Relaxed surfaces of SbInO4 (Cmmm)

Miller indices refer to the conventional cell with roughly a = 6.6 Å, b = 6.8 Å, c = 3.2 Å. A slab's termination, or an adsorbate's site, needn't be the most stable one. Unless it was free, the lattice is the bulk crystal's, which may come from another functional.

A (010) slab (5 In, 20 O and 5 Sb atoms), relaxed in r2SCAN+rVV10:
30
Lattice="3.1607 0 0 0 6.6078 0 0 0 30.6631" pbc="T T F"
O 1.58 0 7.039
Sb 0 0 8.228
O 0 1.973 8.256
O 0 4.635 8.256
In 1.58 3.304 8.497
O 1.58 0 9.595
O 1.58 3.304 10.622
In 1.58 0 11.791
O 0 1.381 11.861
Sb 0 3.304 11.902
O 0 5.227 11.861
O 1.58 3.304 13.152
O 1.58 0 14.047
Sb 0 0 15.332
O 0 1.933 15.332
In 1.58 3.304 15.332
O 0 4.675 15.332
O 1.58 0 16.616
O 1.58 3.304 17.511
O 0 1.381 18.802
Sb 0 3.304 18.761
O 0 5.227 18.802
In 1.58 0 18.872
O 1.58 3.304 20.041
O 1.58 0 21.068
In 1.58 3.304 22.166
Sb 0 0 22.435
O 0 1.973 22.407
O 0 4.635 22.407
O 1.58 0 23.624

A (010) slab (7 In, 28 O and 7 Sb atoms), relaxed in r2SCAN+rVV10 with the first 8 atoms held:
42
Lattice="3.1607 0 0 0 6.6078 0 0 0 37.5643" pbc="T T F"
O 1.58 0 16.592
O 1.58 3.304 17.522
In 1.58 0 18.782
O 0 1.379 18.782
Sb 0 3.304 18.782
O 0 5.229 18.782
O 1.58 3.304 20.042
O 1.58 0 20.972
O 1.58 0 7.026
Sb 0 0 8.215
O 0 1.973 8.25
O 0 4.635 8.25
In 1.58 3.304 8.5
O 1.58 0 9.582
O 1.58 3.304 10.624
In 1.58 0 11.771
O 0 1.38 11.856
Sb 0 3.304 11.907
O 0 5.228 11.856
O 1.58 3.304 13.157
O 1.58 0 14.026
Sb 0 0 15.302
O 0 1.93 15.318
In 1.58 3.304 15.349
O 0 4.678 15.318
O 0 1.93 22.247
In 1.58 3.304 22.216
O 0 4.678 22.247
Sb 0 0 22.262
O 1.58 0 23.538
O 1.58 3.304 24.407
O 0 1.38 25.709
Sb 0 3.304 25.657
O 0 5.228 25.709
In 1.58 0 25.793
O 1.58 3.304 26.94
O 1.58 0 27.983
In 1.58 3.304 29.065
Sb 0 0 29.349
O 0 1.973 29.314
O 0 4.635 29.314
O 1.58 0 30.538
